Relaxed structures from a DFT study of these cases:
- a Ga vacancy with added H near the interface of amorphous SiO2 on amorphous InGaZnO4 (model 2)
- a Ga vacancy near the interface of amorphous SiO2 on amorphous InGaZnO4 (model 2)

They can include metastable forms and reference structures, such as a clean host or a free molecule. Learned potentials proposed many of the starting structures, and made any amorphous part.

A periodic cell (Ga19In20O150Si35Zn20, charge -2, net moment 1 μB), relaxed in r2SCAN:
244
Lattice="11 0 0 0 11 0 0 0 26.7144" pbc="T T T"
In 8.388 5.811 0.116
In 10.99 9.037 0.086
O 3.483 9.096 0.096
Zn 9.022 1.157 0.239
O 6.987 1.462 0.151
O 7.229 3.975 0.544
Zn 10.702 3.523 0.663
O 6.687 6.954 0.733
O 6.805 9.532 0.923
O 9.741 10.546 1.012
Zn 5.939 0.249 1.134
Ga 2.529 10.547 1.107
Zn 2.663 7.598 1.247
O 9.712 7.805 1.295
O 3.936 6.264 1.69
O 4.213 0.042 1.803
O 9.493 2.401 1.778
Zn 2.33 2.564 1.788
O 1.44 9.185 1.813
O 0.978 4.07 2.08
O 9.044 5.332 2.109
O 1.6 0.861 2.161
In 8.479 9.238 2.296
Zn 10.672 6.555 2.387
Zn 10.528 0.744 2.48
In 7.864 3.433 2.602
In 5.702 6.664 2.592
O 3.583 3.378 2.913
O 1.462 6.847 2.943
In 2.818 5.261 3.218
O 6.549 1.972 3.306
O 7.448 7.644 3.459
Ga 4.516 10.273 3.487
O 6.709 5.064 3.648
O 8.901 10.835 3.568
Ga 1.596 8.596 3.661
O 3.499 8.764 3.712
O 6.322 10.204 3.752
In 0.038 3.643 3.897
Ga 8.447 5.966 3.87
Zn 4.78 2.414 4.059
O 0.117 1.65 4.245
Zn 1.864 0.839 4.309
O 9.082 4.051 4.416
O 4.41 6.284 4.403
O 10.04 6.716 4.419
O 3.802 0.649 4.479
Ga 7.298 0.691 4.47
O 0.866 10.027 4.613
O 1.536 4.652 5.108
Zn 6.824 8.686 5.116
Zn 10.037 0.14 5.205
Ga 5.667 5.159 5.351
Ga 3.684 7.734 5.472
O 4.49 3.676 5.608
O 1.756 7.802 5.553
O 8.573 1.352 5.691
O 4.992 9.026 5.985
O 6.093 1.071 6.147
O 6.627 6.737 6.088
O 8.203 9.611 6.118
In 0.171 6.345 6.155
O 2.349 1.828 6.294
Ga 2.731 3.648 6.251
O 6.938 4.214 6.434
In 4.242 0.141 6.522
In 8.961 3.237 6.485
Ga 1.053 9.508 6.475
O 10.987 0.017 6.942
O 3.962 6.651 6.999
O 9.452 5.283 7.064
Zn 7.689 0.402 7.337
Ga 7.668 5.788 7.328
O 2.646 9.964 7.258
Zn 6.006 2.733 7.358
O 10.864 3.009 7.404
O 10.77 8.359 7.387
Ga 0.925 1.498 7.485
Zn 5.561 7.723 7.492
Ga 8.948 8.856 7.588
O 2.759 4.248 7.971
O 0.944 6.091 8.119
O 7.883 2.281 8.175
O 8.167 7.376 8.344
Ga 2.884 6.126 8.39
O 4.813 0.257 8.522
Zn 0.045 4.436 8.758
O 8.259 10.115 8.802
O 5.188 3.089 9.108
O 7.077 5.253 9.055
In 3.594 9.593 9.135
O 1.721 1.498 9.151
Ga 0.546 7.848 9.163
O 5.379 8.462 9.176
O 2.417 7.81 9.295
Zn 2.847 3.165 9.54
O 4.117 5.845 9.831
Ga 8.654 6.121 9.82
Ga 8.489 2.68 9.868
Ga 5.568 4.688 9.98
O 0.36 9.572 10.042
O 9.868 1.476 10.117
Zn 9.691 10.558 10.084
O 9.359 4.357 10.159
O 10.287 7.021 10.193
In 5.162 1.207 10.334
In 6.984 8.889 10.372
Ga 0.57 1.982 10.518
O 0.946 3.796 10.485
O 3.48 10.64 10.956
O 7.252 2.087 11.124
O 3.917 2.722 11.071
O 7.894 7.091 11.197
Ga 3.836 6.925 11.343
O 6.031 10.559 11.333
O 8.656 9.706 11.577
In 1.571 10.113 11.645
Zn 10.776 4.705 11.787
O 5.916 4.804 11.78
O 5.378 7.834 12.019
O 0.917 1.113 12.075
O 2.751 8.284 12.088
In 9.711 7.93 12.21
O 2.925 5.683 12.352
In 7.493 0.342 12.563
Zn 6.86 3.372 12.651
In 4.401 9.658 12.729
O 10.82 6.284 12.797
In 6.809 6.386 12.854
Zn 1.566 6.936 13.126
O 0.368 9.018 13.202
O 10.423 3.504 13.539
O 8.098 4.686 13.523
O 6.183 1.882 13.592
O 2.498 10.43 13.708
O 9.004 0.681 13.831
In 0.998 2.114 13.867
O 8.291 7.546 13.869
O 2.941 3.058 14.091
In 3.636 4.962 14.094
O 5.742 10.48 14.119
O 5.417 6.155 14.449
Si 1.194 9.787 14.403
Si 9.245 4.089 14.526
Si 5.648 0.961 14.828
O 0.21 10.966 14.927
O 2.284 6.41 15.046
Si 9.587 10.96 15.123
O 4.203 1.314 15.402
O 8.418 3.006 15.417
Si 8.233 8.093 15.385
O 8.999 9.493 15.378
O 4.105 8.189 15.583
O 9.894 5.033 15.712
Si 5.376 7.186 15.719
O 1.51 8.835 15.659
O 1.479 2.204 15.808
Si 3.102 2.483 15.805
O 6.665 8.129 15.806
Si 2.595 7.686 15.983
O 6.718 1.095 16.064
O 3.992 4.025 16.077
O 9.31 0.787 16.48
Si 8.091 1.841 16.479
O 8.924 7.236 16.555
O 5.187 6.214 17.001
Si 9.458 5.814 17.066
Si 4.7 4.706 17.379
O 3.149 2.202 17.484
O 2.597 7.503 17.585
O 5.972 3.871 17.873
O 8.31 5.043 17.911
O 8.056 2.412 17.996
O 10.627 6.136 18.149
O 0.778 0.835 18.313
Si 7.453 3.812 18.506
Si 2.065 1.863 18.586
O 3.686 4.826 18.617
Si 2.636 7.923 19.139
O 1.389 3.201 19.236
O 9.943 9.819 19.219
O 3.053 9.461 19.397
Si 10.926 0.118 19.488
O 2.978 1.12 19.735
Si 10.921 6.556 19.691
O 1.189 7.55 19.743
O 3.699 7.05 19.975
O 7.414 3.852 20.129
Si 3.849 5.453 20.096
O 9.981 1.177 20.305
O 9.756 7.459 20.401
Si 2.643 10.69 20.384
O 0.184 5.177 20.524
Si 1.311 4 20.628
Si 9.372 9.028 20.558
O 1.047 10.596 20.554
O 5.302 5.245 20.711
O 7.777 9.081 20.932
O 2.712 4.743 20.995
Si 6.521 4.433 21.353
Si 9.46 0.622 21.741
O 7.835 0.566 21.85
O 1.059 2.893 21.79
O 9.903 10.015 21.794
O 3.304 10.635 21.84
O 5.877 3.239 22.241
Si 7.307 10.042 22.183
O 7.357 5.447 22.269
O 5.715 9.9 22.285
O 10.081 1.551 22.904
Si 4.444 10.633 22.956
Si 0.503 2.292 23.169
O 4.94 1.094 23.433
O 9.624 4.996 23.432
O 8.803 7.411 23.371
Si 8.261 5.882 23.534
Si 5.331 2.641 23.621
O 7.906 9.77 23.675
O 1.395 1.234 24.036
O 3.963 3.357 24.185
O 0.489 3.497 24.234
O 3.849 9.871 24.245
O 0.941 6.019 24.303
Si 8.881 8.678 24.381
Si 10.783 4.902 24.527
O 6.483 2.864 24.754
O 3.236 7.342 24.812
O 10.329 9.145 24.848
O 7.557 5.662 24.942
Si 3.986 8.693 25.337
Si 2.067 6.383 25.409
O 5.579 8.41 25.452
Si 1.197 1.293 25.663
Si 3.466 3.521 25.719
O 8.143 8.237 25.785
O 2.765 4.963 25.914
O 10.231 4.915 26.074
O 10.775 1.858 26.197
O 2.376 2.377 26.258
O 1.512 10.831 26.267
Si 6.377 2.924 26.377
O 1.312 7.159 26.606
Si 6.728 8.314 26.557
O 4.767 3.176 26.663

A periodic cell (Ga19In20O150Si35Zn20, charge -2, net moment 1 μB), relaxed in r2SCAN:
244
Lattice="11 0 0 0 11 0 0 0 26.7144" pbc="T T T"
In 8.347 5.812 0.111
In 0.006 9.036 0.11
O 3.471 9.074 0.145
Zn 9.009 1.135 0.245
O 6.988 1.447 0.181
O 7.214 3.966 0.525
Zn 10.675 3.525 0.668
O 6.679 6.985 0.761
O 6.831 9.578 0.969
O 9.757 10.541 1.026
Ga 2.551 10.544 1.136
Zn 2.655 7.579 1.278
O 9.727 7.796 1.312
Zn 6.065 0.353 1.458
O 3.932 6.241 1.707
O 4.23 0.025 1.841
O 9.481 2.389 1.781
Zn 2.316 2.568 1.787
O 1.437 9.188 1.837
O 0.959 4.069 2.083
O 9.022 5.321 2.097
O 1.604 0.862 2.175
In 8.501 9.212 2.313
Zn 10.676 6.513 2.375
Zn 10.531 0.742 2.482
In 7.849 3.416 2.586
In 5.696 6.651 2.608
O 3.576 3.363 2.918
O 1.46 6.83 2.945
O 6.525 1.883 3.22
In 2.821 5.249 3.246
O 7.448 7.617 3.48
Ga 4.49 10.237 3.515
O 6.699 5.031 3.643
O 8.89 10.824 3.571
Ga 1.57 8.579 3.673
O 3.475 8.732 3.729
O 6.308 10.191 3.737
In 0.039 3.64 3.91
Ga 8.447 5.941 3.868
Zn 4.761 2.381 4.059
O 0.111 1.645 4.25
Zn 1.858 0.832 4.313
O 9.07 4.03 4.404
O 4.411 6.273 4.422
O 10.048 6.678 4.412
O 3.793 0.626 4.501
Ga 7.291 0.66 4.485
O 0.85 10.02 4.624
O 1.544 4.639 5.123
Zn 6.821 8.662 5.124
Zn 10.037 0.132 5.207
Ga 5.672 5.138 5.352
Ga 3.671 7.732 5.48
O 4.489 3.66 5.602
O 1.737 7.789 5.553
O 8.572 1.347 5.681
O 4.994 9.023 5.976
O 6.098 1.054 6.133
O 6.614 6.712 6.108
O 8.215 9.591 6.097
In 0.17 6.344 6.165
O 2.357 1.811 6.297
Ga 2.737 3.631 6.275
O 6.95 4.195 6.424
In 4.233 0.144 6.542
In 8.978 3.23 6.478
Ga 1.033 9.505 6.484
O 10.991 0.025 6.953
O 3.935 6.677 7.016
O 9.459 5.277 7.067
Zn 7.701 0.407 7.341
Ga 7.659 5.754 7.349
O 2.644 9.912 7.261
Zn 6.023 2.72 7.367
O 10.89 3.025 7.388
O 10.766 8.348 7.394
Ga 0.937 1.504 7.497
Zn 5.56 7.712 7.497
Ga 8.937 8.834 7.579
O 2.741 4.231 7.995
O 0.968 6.125 8.144
O 7.911 2.285 8.155
O 8.16 7.354 8.333
Ga 2.905 6.094 8.407
O 4.786 0.27 8.536
Zn 0.041 4.451 8.752
O 8.245 10.105 8.777
O 5.211 3.057 9.081
O 7.077 5.224 9.085
In 3.586 9.606 9.133
O 1.751 1.519 9.152
Ga 0.567 7.831 9.184
O 5.369 8.484 9.164
O 2.468 7.764 9.453
Zn 2.842 3.247 9.655
Ga 8.505 2.715 9.843
O 4.166 5.837 9.804
Ga 8.64 6.138 9.824
O 9.873 1.48 10.023
Ga 5.551 4.621 10.018
O 0.385 9.577 9.982
Zn 9.707 10.559 10.018
O 9.382 4.387 10.145
O 10.279 7.041 10.209
In 5.02 1.266 10.374
In 6.94 8.943 10.391
Ga 0.557 1.989 10.475
O 0.932 3.805 10.492
O 3.458 10.65 10.955
O 7.329 2.16 11.151
O 3.909 2.831 11.177
Ga 3.753 7.04 11.221
O 7.88 7.133 11.183
O 6.015 10.645 11.348
O 8.655 9.746 11.53
In 1.544 10.125 11.626
Zn 10.791 4.744 11.798
O 5.902 4.803 11.825
O 0.801 1.073 12.024
O 5.34 7.887 11.965
O 2.873 5.775 12.225
In 9.698 7.966 12.198
O 2.727 8.36 12.182
In 7.565 0.421 12.481
Zn 6.92 3.402 12.673
In 4.384 9.705 12.745
O 10.811 6.328 12.819
In 6.783 6.423 12.814
Zn 1.568 6.944 13.126
O 0.289 9.142 13.169
O 3.06 3.025 13.345
O 10.491 3.506 13.548
O 8.155 4.711 13.526
O 6.231 1.883 13.589
In 1.186 2.174 13.691
O 2.453 10.54 13.722
O 8.264 7.583 13.836
O 9.009 0.661 13.851
In 3.665 4.884 13.859
O 5.694 10.478 14.168
O 5.388 6.108 14.398
Si 1.164 9.83 14.382
Si 9.298 4.085 14.518
Si 5.685 0.97 14.809
O 2.344 6.306 14.997
O 0.227 10.985 15.036
Si 9.595 10.959 15.146
O 4.222 1.377 15.365
O 8.452 3.002 15.405
Si 8.217 8.097 15.363
O 8.987 9.493 15.403
O 4.086 8.164 15.531
O 1.491 8.744 15.529
O 1.707 2.51 15.602
O 9.927 5.016 15.731
Si 5.348 7.155 15.655
O 6.642 8.086 15.772
Si 2.584 7.619 15.903
O 6.704 1.135 16.082
Si 3.221 2.419 16.06
O 4 3.93 16.067
O 9.291 0.777 16.507
Si 8.1 1.855 16.477
O 8.91 7.222 16.52
O 5.149 6.191 16.948
Si 9.448 5.813 17.054
Si 4.704 4.693 17.346
O 2.549 7.489 17.518
O 3.123 2.021 17.624
O 5.972 3.861 17.85
O 8.286 5.061 17.901
O 8.07 2.431 17.995
O 10.595 6.139 18.16
O 0.747 0.796 18.372
Si 7.45 3.822 18.502
O 3.68 4.771 18.584
Si 2.014 1.791 18.744
Si 2.611 7.898 19.073
O 1.376 3.178 19.278
O 9.861 9.793 19.251
O 3.024 9.438 19.359
Si 10.875 0.056 19.529
Si 10.9 6.553 19.697
O 1.179 7.532 19.718
O 2.903 1.07 19.904
O 3.692 7.023 19.885
O 7.399 3.858 20.123
Si 3.841 5.434 20.055
O 9.979 1.149 20.35
O 9.747 7.444 20.438
Si 2.594 10.579 20.438
O 0.168 5.174 20.531
Si 9.328 9.001 20.608
O 0.996 10.472 20.562
Si 1.293 4.006 20.662
O 5.291 5.244 20.684
O 2.705 4.747 20.975
O 7.74 9.05 20.995
Si 6.511 4.447 21.35
Si 9.436 0.606 21.785
O 1.039 2.907 21.824
O 9.871 9.997 21.832
O 7.811 0.551 21.877
O 3.252 10.448 21.884
O 5.865 3.266 22.25
Si 7.284 10.031 22.239
O 7.355 5.469 22.251
O 5.695 9.882 22.346
O 10.063 1.546 22.933
Si 4.404 10.604 22.987
Si 0.481 2.297 23.204
O 4.847 1.114 23.336
O 9.621 5.027 23.434
O 8.776 7.431 23.391
Si 8.245 5.896 23.534
Si 5.298 2.634 23.609
O 7.899 9.787 23.726
O 1.386 1.241 24.055
O 3.948 3.365 24.193
O 0.458 3.505 24.258
O 0.947 6.022 24.315
O 3.845 9.909 24.324
Si 8.872 8.683 24.421
Si 10.771 4.923 24.542
O 6.453 2.79 24.75
O 3.243 7.358 24.832
O 7.529 5.651 24.93
O 10.327 9.139 24.872
Si 2.073 6.391 25.422
Si 3.989 8.704 25.387
O 5.583 8.441 25.495
Si 1.197 1.29 25.688
Si 3.463 3.526 25.732
O 8.137 8.235 25.821
O 2.771 4.971 25.924
O 10.208 4.932 26.082
O 10.77 1.849 26.21
O 2.364 2.389 26.271
O 1.53 10.834 26.29
Si 6.368 2.887 26.378
O 1.31 7.156 26.619
Si 6.728 8.364 26.608
O 4.763 3.168 26.667

A periodic cell (Ga19In20O150Si35Zn20, charge -1), relaxed in r2SCAN:
244
Lattice="11 0 0 0 11 0 0 0 26.7144" pbc="T T T"
O 4.746 3.206 -0.001
O 3.457 9.13 0.054
In 10.987 9.062 0.071
Zn 9.018 1.188 0.248
O 6.988 1.517 0.194
In 8.411 5.886 0.153
O 7.21 4.037 0.589
Zn 10.705 3.552 0.666
O 6.649 6.99 0.726
O 6.791 9.564 0.915
O 9.737 10.566 1.004
Zn 5.921 0.273 1.099
Ga 2.526 10.566 1.095
Zn 2.671 7.625 1.235
O 9.699 7.81 1.27
O 3.938 6.292 1.706
O 4.212 0.048 1.798
O 9.508 2.428 1.792
Zn 2.328 2.586 1.797
O 1.444 9.204 1.812
O 0.987 4.097 2.082
O 9.066 5.36 2.127
O 1.606 0.876 2.16
In 8.473 9.265 2.276
Zn 10.689 6.592 2.381
Zn 10.538 0.762 2.474
In 7.88 3.466 2.607
In 5.712 6.683 2.6
O 1.472 6.875 2.947
O 3.559 3.381 2.966
In 2.824 5.286 3.216
O 6.574 2.006 3.322
O 7.463 7.665 3.452
Ga 4.545 10.286 3.48
O 8.931 10.848 3.559
O 6.735 5.098 3.672
Ga 1.619 8.626 3.654
O 3.525 8.775 3.705
O 6.354 10.222 3.736
In 0.05 3.657 3.895
Ga 8.474 6.003 3.878
Zn 4.806 2.421 4.062
O 0.141 1.666 4.243
Zn 1.901 0.862 4.282
Ga 7.331 0.706 4.444
O 9.101 4.088 4.428
O 4.438 6.3 4.436
O 10.062 6.764 4.424
O 3.839 0.649 4.486
O 0.905 10.054 4.626
O 1.558 4.687 5.094
Zn 6.856 8.711 5.1
Zn 10.074 0.16 5.196
Ga 5.719 5.185 5.363
O 1.787 7.831 5.548
Ga 3.711 7.768 5.464
O 4.556 3.686 5.616
O 8.596 1.367 5.672
O 5.023 9.064 5.968
In 0.228 6.384 6.13
O 6.678 6.782 6.136
O 8.264 9.6 6.087
O 6.109 1.077 6.168
O 2.387 1.836 6.238
Ga 2.772 3.654 6.18
In 4.264 0.159 6.545
In 8.951 3.27 6.462
O 6.965 4.266 6.492
Ga 1.092 9.535 6.482
O 0.031 0.044 6.95
O 3.972 6.752 7.044
O 9.499 5.346 7.08
Zn 7.715 0.432 7.297
O 10.895 3.063 7.294
O 2.689 9.924 7.307
Ga 0.958 1.558 7.425
Zn 5.985 2.76 7.385
Ga 7.7 5.832 7.39
O 10.836 8.373 7.417
Zn 5.586 7.785 7.478
Ga 9.022 8.867 7.546
O 2.81 4.251 7.889
O 7.855 2.296 8.132
O 1.054 6.189 8.129
Ga 2.963 6.063 8.384
O 8.274 7.429 8.443
O 4.793 0.324 8.585
Zn 10.984 4.512 8.631
O 8.341 10.162 8.737
O 1.799 1.613 9.071
O 7.024 5.371 9.109
O 5.165 3.059 9.175
Ga 0.617 7.821 9.205
O 5.424 8.517 9.166
In 3.635 9.648 9.175
Zn 2.974 3.224 9.509
O 2.55 7.763 9.604
Ga 8.519 2.689 9.791
O 9.939 1.52 9.889
O 9.361 4.351 9.938
O 4.074 5.718 9.888
Ga 8.695 6.105 9.883
Zn 9.852 10.605 9.946
Ga 5.587 4.662 10.041
O 0.47 9.544 10
In 7.138 8.947 10.194
O 1.039 3.946 10.336
O 10.449 6.869 10.294
In 5.155 1.252 10.443
Ga 0.583 2.146 10.357
O 3.505 10.674 11.033
O 7.386 2.061 11.133
Ga 3.55 7.046 11.192
O 7.925 7.144 11.226
O 3.84 2.802 11.282
O 6.122 10.518 11.325
O 8.783 9.744 11.448
Zn 0.482 5.344 11.502
In 1.538 10.19 11.702
O 0.831 1.149 11.829
O 6.02 4.681 11.845
O 5.197 7.688 11.923
O 2.542 5.833 12.203
In 9.658 7.975 12.329
O 2.695 8.484 12.382
In 7.685 0.326 12.462
O 3.299 2.957 12.625
In 4.538 9.582 12.617
Zn 7.083 3.305 12.751
In 6.696 6.394 12.791
O 10.871 6.417 12.924
O 0.158 9.307 13.207
Zn 1.529 7.203 13.405
O 6.277 1.707 13.494
In 1.398 2.052 13.578
O 8.309 4.357 13.771
In 3.483 4.878 13.76
O 1.983 0.007 13.92
O 10.562 2.918 13.887
O 8.222 7.378 13.899
O 5.488 10.369 14.21
O 8.52 10.892 14.222
O 5.247 6.055 14.363
Si 0.884 9.985 14.519
Si 5.592 0.888 14.724
Si 9.427 3.668 14.746
O 2.393 3.407 14.883
O 4.104 1.439 15.098
O 2.342 6.344 15.062
O 1.499 8.773 15.39
O 10.861 10.803 15.443
Si 8.158 7.655 15.503
O 4.059 8.219 15.504
Si 9.274 10.468 15.546
Si 5.236 7.119 15.626
O 8.571 2.643 15.721
O 6.587 7.958 15.759
O 9.138 8.876 15.843
Si 3.402 2.632 15.891
O 10.16 4.666 15.864
Si 2.572 7.695 15.925
O 6.41 1.128 16.103
O 4.526 3.74 16.264
O 8.495 6.467 16.539
Si 7.849 1.58 16.683
O 8.751 0.254 16.855
O 4.926 6.253 16.95
O 2.521 2.09 17.1
Si 9.597 5.455 17.155
Si 4.957 4.735 17.462
O 2.469 7.651 17.529
O 6.428 4.434 17.965
O 10.645 6.302 18.084
O 7.654 2.158 18.188
O 0.528 0.834 18.273
O 8.966 4.448 18.258
Si 1.825 1.811 18.505
Si 7.635 3.677 18.71
O 3.9 4.54 18.66
Si 2.621 7.898 19.112
O 1.33 3.183 19.194
O 9.87 9.766 19.267
O 2.922 1.051 19.438
Si 10.806 0.082 19.513
O 3.097 9.398 19.486
Si 10.911 6.582 19.67
O 3.707 6.911 19.767
O 1.203 7.544 19.787
Si 3.88 5.345 20.073
O 9.903 1.156 20.341
O 7.431 3.748 20.309
Si 2.635 10.712 20.314
O 9.745 7.434 20.438
O 0.153 5.168 20.453
O 1.036 10.629 20.489
Si 1.258 3.986 20.597
Si 9.326 8.989 20.621
O 5.288 5.227 20.802
O 2.678 4.699 20.93
O 7.737 9.046 20.993
Si 6.495 4.4 21.457
Si 9.41 0.606 21.79
O 1.003 2.878 21.756
O 9.883 10.005 21.826
O 3.313 10.874 21.758
O 7.789 0.549 21.884
Si 7.241 10.033 22.212
O 5.818 3.201 22.304
O 5.645 9.921 22.263
O 7.306 5.441 22.356
O 10.053 1.548 22.929
Si 4.388 10.675 22.939
Si 0.476 2.299 23.167
O 9.614 5.02 23.442
O 8.78 7.428 23.385
O 4.928 1.069 23.557
Si 8.25 5.897 23.579
Si 5.3 2.629 23.699
O 7.84 9.769 23.701
O 1.382 1.254 24.037
O 3.739 9.821 24.141
O 3.929 3.355 24.233
O 0.482 3.518 24.211
O 0.94 6.033 24.306
Si 8.849 8.697 24.392
Si 10.778 4.92 24.532
O 6.46 2.905 24.807
O 3.249 7.319 24.823
O 10.296 9.181 24.843
O 7.572 5.683 24.998
Si 3.957 8.709 25.297
Si 2.058 6.391 25.421
O 5.561 8.488 25.425
Si 1.176 1.312 25.665
Si 3.443 3.536 25.765
O 8.122 8.255 25.798
O 2.731 4.971 25.956
O 10.237 4.936 26.08
O 10.757 1.887 26.189
O 2.356 2.382 26.285
O 1.484 10.849 26.268
Si 6.363 2.977 26.43
Si 6.695 8.347 26.547
O 1.305 7.19 26.605

A periodic cell (Ga19In20O150Si35Zn20, charge -1), relaxed in r2SCAN:
244
Lattice="11 0 0 0 11 0 0 0 26.7144" pbc="T T T"
In 8.42 5.789 0.115
O 3.518 9.046 0.131
In 10.996 9.024 0.058
Zn 9.036 1.136 0.227
O 6.997 1.455 0.15
Zn 10.722 3.5 0.612
O 7.231 3.965 0.575
O 6.725 6.923 0.752
O 6.8 9.494 0.933
Zn 5.924 0.202 1.03
O 9.757 10.526 1.005
Ga 2.551 10.511 1.09
Zn 2.668 7.542 1.217
O 9.729 7.785 1.274
Zn 2.363 2.535 1.725
O 3.968 6.232 1.679
O 4.24 0.022 1.798
O 9.525 2.388 1.766
O 1.457 9.157 1.793
O 1.023 4.045 2.007
O 1.649 0.832 2.15
O 9.091 5.303 2.088
In 8.493 9.195 2.289
Zn 10.573 0.71 2.434
Zn 10.706 6.543 2.353
In 7.879 3.392 2.602
In 5.729 6.64 2.593
O 3.562 3.319 2.94
O 1.5 6.818 2.906
In 2.841 5.226 3.179
O 6.572 1.938 3.349
O 7.47 7.611 3.475
Ga 4.549 10.253 3.47
O 8.889 10.803 3.539
O 6.739 5.045 3.646
Ga 1.629 8.564 3.621
In 0.057 3.598 3.794
Ga 8.491 5.944 3.83
O 3.527 8.751 3.76
O 6.325 10.123 3.845
Zn 4.795 2.369 4.041
O 0.141 1.614 4.194
Zn 1.914 0.823 4.291
O 9.127 4.035 4.37
O 4.422 6.251 4.403
O 10.072 6.729 4.369
O 3.861 0.598 4.527
Ga 7.325 0.626 4.47
O 0.854 9.989 4.547
O 1.533 4.639 5.047
Zn 10.053 0.115 5.124
Zn 6.861 8.611 5.188
Ga 5.699 5.155 5.346
Ga 3.695 7.682 5.478
O 1.764 7.757 5.527
O 8.617 1.355 5.645
O 4.54 3.638 5.607
Ga 2.741 3.621 6.145
In 0.195 6.308 6.099
O 5.009 8.933 6.111
O 8.274 9.567 6.127
O 6.189 0.943 6.219
O 2.288 1.831 6.182
O 6.571 6.744 6.165
In 9.004 3.254 6.422
O 7.005 4.224 6.391
Ga 1.005 9.466 6.375
In 4.37 10.973 6.54
O 10.954 10.988 6.894
O 9.49 5.302 6.95
O 3.936 6.562 7.005
O 2.59 9.956 7.133
Zn 6.09 2.682 7.17
Zn 7.909 0.398 7.333
Ga 7.732 5.821 7.284
Ga 0.889 1.488 7.353
O 10.859 2.986 7.417
O 10.841 8.352 7.421
Ga 9.019 8.836 7.61
Zn 5.401 7.718 7.671
O 2.637 4.162 7.887
O 8.016 2.271 8.139
O 0.927 6.097 8.133
Ga 2.812 6.06 8.34
O 8.241 7.351 8.348
O 4.505 0.371 8.591
Zn 0.218 4.357 8.751
O 8.377 10.099 8.825
O 5.274 3.078 8.878
O 1.784 1.323 9.035
O 7.25 5.205 9.025
In 2.748 10.33 9.147
Ga 0.647 7.832 9.183
Zn 3.134 2.96 9.291
O 2.527 7.751 9.341
O 5.337 8.083 9.496
O 4.033 5.381 9.735
Ga 8.723 2.7 9.782
Ga 5.788 4.572 9.823
Ga 8.779 6.161 9.819
O 0.664 9.685 10.01
O 10.031 1.431 10.125
O 9.552 4.411 10.089
Zn 9.799 10.498 10.137
In 5.452 1.367 10.207
O 10.306 7.217 10.232
O 1.093 3.684 10.439
Ga 0.756 1.879 10.517
In 7.003 8.866 10.468
Ga 3.936 7.951 10.894
O 7.42 2.249 11.019
O 3.853 2.468 11.04
O 3.67 6.002 11.017
O 3.474 9.889 11.015
O 6.233 10.72 11.076
O 7.911 6.991 11.225
O 8.753 9.64 11.601
O 5.882 4.653 11.698
Zn 10.978 4.686 11.739
In 1.609 9.864 11.959
O 1.143 1.058 12.099
In 3.89 4.164 12.232
O 5.517 8.155 12.163
In 9.756 7.849 12.332
In 7.499 0.277 12.542
O 2.774 7.915 12.537
Zn 7.194 3.379 12.592
O 10.99 6.257 12.743
In 6.72 6.445 12.844
O 2.135 4.306 13.122
O 6.184 1.976 13.408
O 0.231 9.108 13.392
O 10.32 3.522 13.502
O 8.092 4.791 13.501
Zn 1.737 6.359 13.532
In 4.258 9.228 13.518
In 1.116 2.475 13.62
O 8.956 0.728 13.823
O 8.3 7.519 13.883
O 2.439 10.345 13.947
O 5.703 10.617 14.114
O 5.312 6.123 14.292
Si 9.223 4.18 14.522
Si 1.06 9.811 14.639
Si 5.607 1.148 14.68
O 4.091 1.594 15.028
O 0.115 0.021 15.136
Si 9.483 0.013 15.151
O 8.383 3.11 15.414
O 2.083 6.358 15.403
Si 8.129 8.122 15.369
O 8.828 9.558 15.353
O 1.691 2.606 15.498
O 3.997 8.153 15.471
Si 5.276 7.077 15.575
O 9.858 5.151 15.681
O 6.526 8.106 15.658
O 1.423 8.885 15.896
O 6.524 1.373 16.009
Si 3.181 2.507 16.024
Si 2.491 7.684 16.131
O 3.992 3.91 16.197
O 9.093 0.824 16.486
Si 7.967 1.965 16.467
O 8.799 7.31 16.585
O 5.118 6.218 16.919
Si 9.419 5.905 17.057
Si 4.65 4.747 17.397
O 3.049 1.838 17.489
O 2.782 7.659 17.713
O 8.314 5.093 17.916
O 7.97 2.488 17.994
O 5.934 3.997 17.993
O 10.604 6.235 18.117
O 0.71 0.748 18.373
Si 7.437 3.899 18.547
O 3.62 4.892 18.628
Si 1.992 1.743 18.681
O 1.387 3.16 19.186
Si 2.664 7.945 19.284
O 9.89 9.747 19.272
Si 10.858 0.041 19.559
O 3.091 9.46 19.634
Si 10.908 6.567 19.678
O 1.167 7.57 19.754
O 2.904 1.108 19.867
Si 3.811 5.415 20.146
O 3.65 7.014 20.148
O 7.469 3.914 20.168
O 9.91 1.119 20.337
O 0.182 5.152 20.445
O 9.732 7.408 20.448
Si 1.276 3.954 20.594
Si 9.311 8.964 20.613
O 0.986 10.56 20.64
Si 2.586 10.687 20.555
O 5.269 5.17 20.727
O 2.684 4.645 21.011
O 7.714 9.02 20.97
Si 6.528 4.437 21.379
O 0.959 2.837 21.732
Si 9.39 0.578 21.78
O 9.831 9.969 21.841
O 7.767 0.523 21.87
O 3.209 10.726 22.021
Si 7.232 10.002 22.202
O 5.939 3.204 22.253
O 7.306 5.49 22.302
O 5.635 9.885 22.279
O 10.027 1.51 22.931
Si 4.435 10.651 23.04
Si 0.457 2.256 23.145
O 9.607 4.993 23.405
O 8.818 7.416 23.382
O 5.01 1.081 23.515
Si 8.255 5.894 23.541
Si 5.381 2.639 23.639
O 7.822 9.736 23.7
O 1.377 1.213 24.005
O 3.999 3.358 24.171
O 0.475 3.479 24.188
O 0.943 6.001 24.268
O 3.883 9.886 24.341
Si 8.864 8.689 24.384
Si 10.779 4.888 24.487
O 6.521 2.897 24.775
O 3.233 7.334 24.799
O 10.303 9.2 24.835
O 7.571 5.667 24.959
Si 2.063 6.364 25.378
Si 4.007 8.653 25.363
O 5.591 8.335 25.464
Si 1.211 1.263 25.632
Si 3.479 3.511 25.695
O 8.162 8.229 25.8
O 2.765 4.947 25.891
O 10.244 4.894 26.04
O 10.793 1.826 26.18
O 2.392 2.353 26.221
O 1.542 10.806 26.247
Si 6.385 2.925 26.392
O 1.307 7.14 26.577
Si 6.744 8.272 26.564
O 4.769 3.164 26.662
